Relaxed structures from a DFT study of interstitial Cl in amorphous In-Ga-Zn oxide (In:Ga:Zn = 1:2:1)

They can include metastable forms and reference structures, such as a clean host or a free molecule. Learned potentials proposed many of the starting structures, and made any amorphous part.

A periodic cell (ClGa36In18O99Zn18, charge -1), relaxed in r2SCAN:
172
Lattice="12.8631 0 0 0 12.8631 0 0 0 12.8631" pbc="T T T"
O 5.309 12.47 0.112
In 3.946 1.231 0.172
Ga 2.011 6.019 0.318
O 9.83 5.133 0.399
In 3.113 9.668 0.404
O 12.489 9.812 0.387
O 7.174 9.948 0.421
O 11.942 7.201 0.597
O 2.032 7.853 0.588
Zn 0.266 1.789 0.699
O 6.802 5.03 0.686
O 8.246 7.404 0.71
O 12.002 3.773 0.815
Ga 10.264 2.856 0.887
O 3.752 5.422 0.866
Ga 6.687 3.168 1.231
In 6.246 8.326 1.246
O 2.203 2.144 1.29
O 4.823 2.812 1.279
Ga 0.399 8.435 1.275
O 0.231 12.519 1.47
O 11.335 1.502 1.574
O 8.494 2.647 1.586
Ga 3.109 3.795 1.71
Ga 5.049 11.64 1.728
O 1.489 4.985 1.795
In 10.204 6.871 1.761
O 9.8 11.886 1.811
O 4.728 9.785 1.897
O 3.46 12.679 1.897
O 1.962 10.226 2.082
Ga 12.68 4.467 2.393
Ga 1.762 12.001 2.372
Ga 11.428 12.707 2.444
O 10.247 8.695 2.834
O 6.228 12.248 2.925
Zn 7.023 5.604 2.99
O 6.093 7.277 2.984
O 11.547 5.74 3.125
O 0.306 8.322 3.076
In 8.212 11.695 3.204
Zn 2.92 1.453 3.269
O 6.647 3.691 3.271
O 8.851 6.271 3.286
Zn 8.424 2.439 3.53
O 3.268 3.435 3.563
Zn 2.001 9.167 3.735
Ga 11.693 9.333 3.737
O 1.561 0.227 3.802
O 0.146 3.29 3.77
Zn 8.627 8.256 3.777
O 7.285 9.718 3.789
O 11.921 11.162 3.845
O 11.205 0.667 4.128
O 10.047 3.378 4.07
In 5.223 8.962 4.075
O 8.203 0.712 4.248
O 3.405 7.954 4.157
Ga 9.903 5.188 4.445
Ga 11.57 2.425 4.551
In 5.103 3.304 4.645
Zn 12.676 6.606 4.622
Zn 5.291 12.328 4.63
O 4.348 1.192 4.809
Zn 1.731 3.939 4.773
O 4.243 10.701 4.877
O 9.362 11.014 4.914
O 1.535 5.834 5.138
Zn 0.682 12.131 5.123
O 12.043 8.374 5.316
O 1.548 10.273 5.272
Ga 10.734 12.142 5.311
Ga 3.154 6.664 5.4
O 8.309 5.107 5.521
O 4.513 5.373 5.506
O 11.134 5.681 5.74
O 8.949 8.219 5.787
In 7.786 10.025 5.898
O 6.197 8.284 5.985
O 6.697 11.937 5.981
Ga 7.97 0.598 6.088
O 2.045 2.605 6.191
Ga 3.357 1.308 6.429
O 7.202 2.339 6.356
O 11.922 2.386 6.354
Ga 3.03 10.842 6.356
In 7.597 6.745 6.514
Zn 0.256 9.601 6.544
O 9.761 0.374 6.636
Zn 10.669 7.921 6.632
O 12.185 12.184 6.551
O 2.278 12.598 6.58
O 4.705 3.023 6.752
Zn 8.205 3.849 6.962
O 3.411 7.615 7.063
Ga 4.776 4.825 7.255
Ga 11.175 4.966 7.443
Ga 11.406 0.97 7.454
Ga 0.773 2.742 7.503
O 4.449 10.673 7.625
O 6.532 5.201 7.707
In 5.153 8.755 7.7
O 11.667 9.309 7.721
O 4.527 0.656 7.845
Ga 5.989 1.919 7.787
O 12.803 4.319 7.923
O 7.166 10.127 7.934
O 1.622 10.35 7.856
Ga 6.042 11.76 7.889
O 7.223 0.411 8.003
O 9.715 4.035 8.101
Ga 1.015 12.236 8.106
O 10.964 6.69 8.208
O 0.315 1.119 8.282
O 8.247 7.11 8.462
O 3.694 5.286 8.66
Ga 2.827 6.95 8.698
O 1.092 6.565 8.913
Zn 8.896 0.363 9.002
Zn 12.463 7.715 9.014
O 9.599 11.424 9.056
O 10.635 1.333 9.153
O 1.93 2.994 9.163
Ga 11.276 10.414 9.15
O 5.611 2.86 9.32
Ga 8.432 10.022 9.305
O 5.537 7.669 9.405
O 12.524 11.753 9.423
O 2.317 12.329 9.51
Ga 4.07 0.002 9.639
Ga 9.706 7.172 9.602
Zn 3.813 3.554 9.702
In 6.872 6.06 9.678
O 9.942 9.027 9.72
O 5.617 11.921 9.782
In 0.767 4.696 9.855
O 3.062 8.34 9.966
In 1.794 10.11 9.962
O 8.123 1.891 10.129
In 9.924 3.212 10.061
O 12.683 9.244 10.229
Zn 1.719 1.395 10.376
Zn 11.715 0.466 10.501
O 11.758 4.047 10.593
Ga 6.756 3.24 10.724
O 7.342 9.678 10.701
O 8.188 4.528 10.785
O 11.035 6.869 10.876
Ga 4.721 8.352 10.889
O 3.682 1.204 10.967
O 5.579 4.852 10.973
O 8.255 7.087 11.089
O 0.408 0.926 11.704
O 0.902 5.793 11.737
In 6.329 11.228 11.697
Cl 2.78 3.707 11.753
In 11.459 8.676 11.838
O 4.572 9.909 11.776
Ga 8.309 1.324 11.94
O 1.98 10.805 11.908
O 11.097 12.029 11.85
O 9.909 2.236 12.042
Ga 8.2 8.762 12.144
O 8.217 12.38 12.111
In 11.738 5.358 12.216
O 6.768 2.314 12.356
O 5.298 7.36 12.391
In 0.189 11.674 12.415
Ga 8.293 5.73 12.452
O 9.758 9.656 12.468
Ga 5.206 5.516 12.64
Ga 9.678 11.465 12.847

A periodic cell (ClGa36In18O99Zn18, charge -1), relaxed in HSE06:
172
Lattice="12.8631 0 0 0 12.8631 0 0 0 12.8631" pbc="T T T"
O 5.316 12.462 0.109
In 3.974 1.228 0.175
Ga 1.996 5.999 0.331
O 9.817 5.217 0.38
In 3.101 9.651 0.393
O 12.491 9.8 0.384
O 7.143 9.945 0.406
O 11.924 7.207 0.594
O 2.018 7.837 0.578
Zn 0.284 1.741 0.698
O 6.787 5.035 0.678
O 8.202 7.423 0.705
O 11.932 3.779 0.838
Ga 10.266 2.788 0.895
O 3.737 5.404 0.871
Ga 6.693 3.179 1.223
In 6.219 8.327 1.225
O 2.218 2.132 1.257
O 4.836 2.799 1.285
Ga 0.388 8.416 1.266
O 0.244 12.493 1.466
O 11.356 1.458 1.56
O 8.499 2.67 1.601
Ga 3.099 3.776 1.701
Ga 5.061 11.628 1.72
O 1.467 4.954 1.789
In 10.189 6.874 1.762
O 9.789 11.886 1.812
O 4.72 9.784 1.882
O 3.479 12.681 1.895
O 1.986 10.229 2.069
Ga 12.652 4.461 2.394
Ga 1.782 11.998 2.359
Ga 11.436 12.675 2.452
O 10.256 8.687 2.833
O 6.238 12.231 2.918
Zn 7.019 5.627 2.982
O 6.077 7.297 2.966
O 11.538 5.747 3.128
O 0.314 8.338 3.065
In 8.216 11.714 3.217
Zn 2.95 1.427 3.265
O 6.629 3.709 3.281
O 8.849 6.28 3.293
Zn 8.408 2.46 3.546
O 3.254 3.417 3.55
Zn 2.012 9.173 3.726
Ga 11.702 9.331 3.728
O 1.571 0.216 3.789
O 0.122 3.293 3.773
Zn 8.64 8.272 3.788
O 7.287 9.726 3.811
O 11.908 11.162 3.829
O 11.197 0.669 4.121
O 10.038 3.384 4.096
In 5.235 8.962 4.076
O 3.417 7.968 4.176
O 8.187 0.725 4.257
Ga 9.905 5.197 4.451
Ga 11.557 2.423 4.562
In 5.074 3.322 4.627
Zn 12.669 6.599 4.633
Zn 5.31 12.33 4.628
O 4.354 1.199 4.814
Zn 1.717 3.928 4.769
O 4.259 10.7 4.871
O 9.351 11.037 4.917
O 1.538 5.831 5.127
Zn 0.693 12.134 5.122
O 12.05 8.381 5.307
O 1.56 10.279 5.271
Ga 10.73 12.154 5.309
Ga 3.15 6.662 5.393
O 8.323 5.142 5.541
O 4.501 5.368 5.493
O 11.142 5.673 5.746
O 8.953 8.243 5.801
In 7.786 10.037 5.899
O 6.198 8.281 5.998
O 6.706 11.945 5.989
Ga 7.974 0.6 6.098
O 2.062 2.621 6.218
Ga 3.043 10.853 6.342
Ga 3.366 1.314 6.431
O 7.242 2.332 6.41
O 11.932 2.373 6.354
In 7.614 6.771 6.529
Zn 0.273 9.598 6.546
O 12.18 12.186 6.532
O 9.762 0.374 6.645
Zn 10.683 7.941 6.639
O 2.291 12.602 6.576
O 4.743 3.034 6.729
Zn 8.213 3.875 6.971
O 3.397 7.598 7.066
Ga 4.796 4.831 7.237
Ga 11.418 0.964 7.454
Ga 0.773 2.74 7.514
Ga 11.176 4.973 7.452
O 4.467 10.663 7.604
O 6.533 5.236 7.706
In 5.128 8.741 7.688
O 11.693 9.299 7.726
Ga 6 1.917 7.798
O 4.515 0.686 7.858
O 12.793 4.306 7.94
O 7.192 10.135 7.928
O 1.638 10.359 7.857
Ga 6.059 11.74 7.899
O 7.211 0.394 8.021
O 9.728 4.035 8.111
Ga 1.036 12.237 8.109
O 10.958 6.693 8.207
O 0.324 1.108 8.268
O 8.253 7.106 8.47
O 3.704 5.283 8.634
Ga 2.812 6.928 8.695
Zn 8.911 0.368 8.975
O 1.091 6.536 8.961
Zn 12.449 7.678 9.075
Ga 11.288 10.406 9.14
O 9.62 11.427 9.059
O 10.648 1.334 9.154
O 1.907 2.991 9.191
O 5.616 2.873 9.32
Ga 8.446 10.038 9.306
O 5.54 7.696 9.401
O 12.533 11.743 9.405
O 2.324 12.325 9.512
Ga 4.072 0.003 9.637
Ga 9.707 7.184 9.606
Zn 3.806 3.56 9.666
In 6.871 6.085 9.675
O 9.946 9.034 9.711
O 5.601 11.904 9.78
In 0.741 4.67 9.879
O 3.051 8.333 9.947
In 1.779 10.1 9.953
O 8.127 1.908 10.117
In 9.92 3.209 10.06
O 12.677 9.25 10.24
Zn 1.737 1.379 10.4
Zn 11.719 0.434 10.492
O 11.728 4.06 10.606
Ga 6.763 3.268 10.718
O 7.36 9.704 10.7
O 8.192 4.546 10.778
O 11.064 6.893 10.857
Ga 4.696 8.346 10.882
O 3.683 1.175 10.987
O 5.606 4.887 10.97
O 8.258 7.106 11.085
O 0.408 0.9 11.703
Cl 2.852 3.719 11.737
In 6.315 11.22 11.69
O 0.882 5.722 11.769
In 11.446 8.69 11.844
O 4.557 9.897 11.774
Ga 8.292 1.322 11.914
O 1.96 10.772 11.896
O 11.104 12.013 11.858
O 9.886 2.229 12.045
Ga 8.19 8.777 12.146
O 8.212 12.384 12.107
In 11.708 5.364 12.224
O 6.776 2.334 12.346
Ga 8.272 5.755 12.443
O 5.254 7.357 12.391
In 0.188 11.654 12.42
O 9.749 9.661 12.473
Ga 5.188 5.515 12.636
Ga 9.671 11.472 12.845
